Relaxed surfaces of Li2ZnSnS4 (Pmn21)

Miller indices refer to the conventional cell with roughly a = 7.8 Å, b = 6.8 Å, c = 6.4 Å. A slab's termination, or an adsorbate's site, needn't be the most stable one. Unless it was free, the lattice is the bulk crystal's, which may come from another functional.

A (010) slab (8 Li, 16 S, 4 Sn and 4 Zn atoms), relaxed in r2SCAN+rVV10:
32
Lattice="6.3636 0 0 0 7.6468 0 0 0 25.8059" pbc="T T F"
S 5.652 1.948 7.061
S 5.652 5.699 7.061
Li 3.308 1.925 7.402
Li 3.308 5.721 7.402
Sn 6.315 0 8.294
S 2.29 3.823 8.349
Zn 6.279 3.823 8.31
S 2.38 0 8.364
S 5.565 3.823 10.533
Zn 3.159 0 10.557
S 5.49 0 10.556
Sn 3.165 3.823 10.586
Li 6.332 1.903 11.733
Li 6.332 5.744 11.733
S 2.39 1.869 11.758
S 2.39 5.778 11.758
S 5.572 1.954 14.048
S 5.572 5.692 14.048
Li 3.15 1.92 14.073
Li 3.15 5.727 14.073
Sn 6.347 0 15.22
Zn 6.341 3.823 15.249
S 2.384 0 15.273
S 2.308 3.823 15.25
S 5.562 3.823 17.442
Zn 3.097 0 17.496
S 5.472 0 17.457
Sn 3.133 3.823 17.512
Li 0.126 1.898 18.404
Li 0.126 5.749 18.404
S 2.47 1.875 18.744
S 2.47 5.772 18.744

A (120) slab (16 Li, 32 S, 8 Sn and 8 Zn atoms), relaxed in r2SCAN+rVV10:
64
Lattice="6.3636 0 0 0 16.779 0 0 0 27.9349" pbc="T T F"
S 5.65 16.115 7.131
S 2.298 1.761 7.347
Li 3.285 16.403 7.407
Zn 0.182 1.25 7.936
S 5.644 12.534 8.676
Li 3.295 12.734 8.962
Sn 6.323 14.788 9.032
S 2.385 14.899 9.006
Sn 3.098 2.665 9.437
S 5.545 2.65 9.392
S 2.468 4.902 9.67
Li 0.137 4.796 9.886
S 5.642 9.153 10.214
Li 3.281 9.238 10.512
S 2.289 11.392 10.612
Zn 6.28 11.358 10.603
Zn 3.157 15.825 11.009
S 5.499 15.84 11.032
S 2.384 1.235 11.279
Li 6.317 1.33 11.305
Li 3.126 5.647 11.829
S 5.558 5.687 11.906
S 2.376 7.903 12.212
Sn 6.329 7.958 12.176
Sn 3.158 12.333 12.647
S 5.561 12.33 12.599
S 2.389 14.606 12.874
Li 6.321 14.583 12.911
Li 3.125 2.19 13.402
S 5.557 2.257 13.42
S 2.298 4.412 13.719
Zn 6.331 4.468 13.744
Zn 3.149 8.826 14.191
S 5.48 8.882 14.215
S 2.375 11.037 14.515
Li 6.307 11.104 14.533
Li 3.139 15.49 15.024
S 5.571 15.467 15.061
S 2.38 0.965 15.336
Sn 6.34 0.961 15.288
S 5.558 5.391 15.723
Sn 3.147 5.336 15.759
S 2.376 7.607 16.029
Li 6.308 7.647 16.106
Li 3.135 11.964 16.63
S 5.566 12.06 16.656
S 2.317 14.233 16.903
Zn 6.339 14.248 16.926
Zn 3.098 1.936 17.332
S 5.47 1.902 17.323
Li 0.099 4.056 17.423
S 2.46 4.141 17.72
Li 3.319 8.498 18.049
S 5.65 8.392 18.265
S 2.363 10.644 18.543
Sn 6.28 10.629 18.498
S 5.567 15.174 18.929
Sn 3.141 15.285 18.903
Li 0.114 0.56 18.973
S 2.462 0.76 19.258
Zn 3.363 12.045 19.999
Li 0.104 13.67 20.528
S 5.48 11.533 20.588
S 2.468 13.958 20.804

A (230) slab (24 Li, 48 S, 12 Sn and 12 Zn atoms), relaxed in r2SCAN+rVV10:
96
Lattice="6.3636 0 0 0 26.7737 0 0 0 28.1031" pbc="T T F"
S 2.301 0.993 7.047
S 5.652 25.335 7.14
Li 3.287 25.653 7.374
Zn 0.185 0.56 7.695
S 2.474 4.407 8.945
S 5.548 2.136 8.962
Sn 3.101 2.157 9.004
S 2.289 11.222 9.04
S 5.638 8.799 9.065
S 5.645 21.976 9.127
Li 0.146 4.324 9.166
Sn 6.326 24.257 9.192
S 2.388 24.363 9.151
Li 3.258 9.08 9.302
Li 3.296 22.206 9.38
Zn 0.165 10.793 9.667
S 2.387 0.971 11.011
Li 6.321 1.066 11.024
Li 3.121 5.456 10.977
S 5.531 12.336 10.974
Sn 3.084 12.351 11.019
S 2.456 14.603 11.016
Zn 3.16 25.539 11.017
S 5.501 25.556 11.041
S 5.558 5.463 11.064
Sn 6.335 7.734 11.113
S 2.383 7.756 11.066
S 5.64 18.82 11.088
S 2.292 21.084 11.189
Zn 6.282 21.054 11.187
Li 0.126 14.512 11.261
Li 3.275 18.926 11.364
Zn 3.144 8.917 12.936
Li 3.124 2.202 12.987
S 5.557 2.255 13
S 2.3 4.45 13.007
Zn 6.334 4.48 13.048
S 5.483 8.975 12.974
S 2.366 11.127 13
S 5.564 22.271 13.044
S 2.391 24.567 13.022
Li 6.291 11.263 13.056
Li 3.118 15.532 13.095
Sn 3.161 22.284 13.082
Li 6.323 24.548 13.065
S 5.553 15.593 13.199
S 2.375 17.826 13.231
Sn 6.326 17.876 13.183
Sn 3.144 5.622 14.92
S 5.557 5.671 14.872
S 2.372 7.905 14.904
Sn 6.343 1.214 15.021
Li 6.3 7.966 15.008
Li 3.109 12.235 15.047
Li 3.142 25.724 15.038
S 2.383 1.227 15.059
S 5.548 12.37 15.103
S 2.301 14.523 15.129
Zn 3.153 19.018 15.055
S 5.482 19.048 15.096
S 2.375 21.243 15.103
Li 6.306 21.296 15.116
S 5.573 25.705 15.081
Zn 6.326 14.581 15.167
Li 0.094 4.572 16.739
Li 3.308 8.986 16.842
Zn 3.1 2.443 16.916
S 5.473 2.414 16.914
S 2.459 4.678 17.015
S 5.565 15.742 17.037
Sn 3.153 15.764 16.99
S 2.376 18.035 17.039
S 5.638 8.894 17.087
Sn 6.266 11.147 17.084
S 2.349 11.162 17.129
Li 6.303 18.042 17.126
Li 3.139 22.432 17.08
S 5.569 22.527 17.092
S 2.319 24.716 17.062
Zn 6.342 24.732 17.086
Zn 3.347 12.705 18.436
Li 0.114 1.292 18.723
Li 0.076 14.418 18.801
Li 3.327 19.174 18.937
Sn 3.144 26.015 18.911
S 2.464 1.522 18.976
S 2.456 14.699 19.039
S 5.57 25.909 18.952
S 5.471 12.276 19.063
Sn 6.282 21.341 19.099
S 2.366 21.362 19.141
S 5.656 19.091 19.158
Zn 3.367 22.938 20.408
Li 0.105 24.619 20.729
S 2.47 24.937 20.963
S 5.483 22.505 21.056

A (110) slab (8 Li, 16 S, 4 Sn and 4 Zn atoms), relaxed in r2SCAN+rVV10:
32
Lattice="6.3636 0 0 0 10.3013 0 0 0 23.6572" pbc="T T F"
S 2.295 10.169 7.027
S 5.639 7.811 7.566
Li 3.255 8.119 7.728
Zn 0.173 9.882 7.733
S 2.467 3.592 8.244
Li 0.14 3.539 8.508
Sn 3.09 1.389 8.721
S 5.537 1.358 8.698
S 2.383 7.213 9.742
Sn 6.334 7.195 9.793
Li 3.117 4.934 10.088
S 5.555 4.967 10.209
S 2.366 0.617 10.915
Li 6.292 0.736 10.956
Zn 3.147 8.752 11.305
S 5.485 8.787 11.367
S 2.303 4.352 12.29
Zn 6.329 4.387 12.352
Li 3.11 2.102 12.702
S 5.548 2.221 12.743
S 2.374 8.173 13.448
Li 6.298 8.206 13.569
Sn 3.152 5.944 13.864
S 5.565 5.926 13.915
Sn 6.272 1.449 14.936
S 2.355 1.48 14.959
Li 3.322 9.601 15.15
S 5.649 9.548 15.413
Zn 3.355 3.257 15.924
Li 0.073 5.02 15.929
S 2.458 5.328 16.091
S 5.477 2.97 16.63

A (100) slab (8 Li, 16 S, 4 Sn and 4 Zn atoms), relaxed in r2SCAN+rVV10:
32
Lattice="6.3636 0 0 0 6.9025 0 0 0 29.6479" pbc="T T F"
S 5.703 0.994 7.065
Li 3.443 1.384 7.089
Sn 6.249 2.265 8.923
S 5.483 4.558 8.886
S 2.352 2.314 8.959
Zn 3.384 4.223 9.575
Li 6.266 5.724 10.846
Li 3.159 1.103 10.926
S 5.579 1.168 11.005
S 2.368 5.676 11.003
Zn 6.323 2.373 12.835
S 2.304 2.297 12.881
S 5.559 4.572 12.88
Sn 3.156 4.532 12.995
S 5.558 1.18 14.729
Li 3.132 1.139 14.824
Li 6.314 5.764 14.824
S 2.376 5.723 14.919
Sn 6.338 2.371 16.653
S 2.377 2.331 16.768
Zn 3.141 4.53 16.813
S 5.486 4.605 16.767
S 5.55 1.227 18.645
S 2.398 5.735 18.643
Li 6.341 5.8 18.722
Li 3.085 1.179 18.802
Zn 0.202 2.68 20.073
Sn 3.067 4.638 20.725
S 5.534 4.588 20.689
S 2.301 2.345 20.762
Li 0.261 5.518 22.559
S 2.521 5.909 22.583

A (010) slab (12 Li, 24 S, 6 Sn and 6 Zn atoms), relaxed in r2SCAN+rVV10 with the first 16 atoms held:
48
Lattice="6.3636 0 0 0 7.6468 0 0 0 32.7084" pbc="T T F"
Li 3.175 1.916 14.042
Li 3.175 5.731 14.042
S 5.594 1.949 14.073
S 5.594 5.698 14.073
S 2.411 0 15.25
S 2.327 3.823 15.215
Sn 0.006 0 15.261
Zn 6.355 3.823 15.268
Zn 3.173 0 17.44
Sn 3.188 3.823 17.447
S 5.508 0 17.494
S 5.593 3.823 17.459
S 2.413 1.875 18.635
S 2.413 5.772 18.635
Li 6.356 1.907 18.666
Li 6.356 5.74 18.666
S 5.663 1.948 7.065
S 5.663 5.698 7.065
Li 3.317 1.925 7.394
Li 3.317 5.722 7.394
Sn 6.326 0 8.298
S 2.302 3.823 8.34
Zn 6.29 3.823 8.314
S 2.391 0 8.356
Zn 3.17 0 10.547
S 5.577 3.823 10.536
S 5.5 0 10.559
Sn 3.176 3.823 10.576
S 2.398 1.869 11.745
Li 6.336 1.902 11.749
Li 6.336 5.745 11.749
S 2.398 5.778 11.745
Li 3.154 1.921 20.959
S 5.579 1.954 20.963
Li 3.154 5.725 20.959
S 5.579 5.692 20.963
Sn 6.358 0 22.132
S 2.319 3.823 22.149
S 2.395 0 22.172
Zn 6.352 3.823 22.161
Zn 3.108 0 24.395
S 5.484 0 24.369
Sn 3.144 3.823 24.411
S 5.573 3.823 24.352
Li 0.135 1.898 25.315
Li 0.135 5.748 25.315
S 2.481 1.875 25.644
S 2.481 5.772 25.644
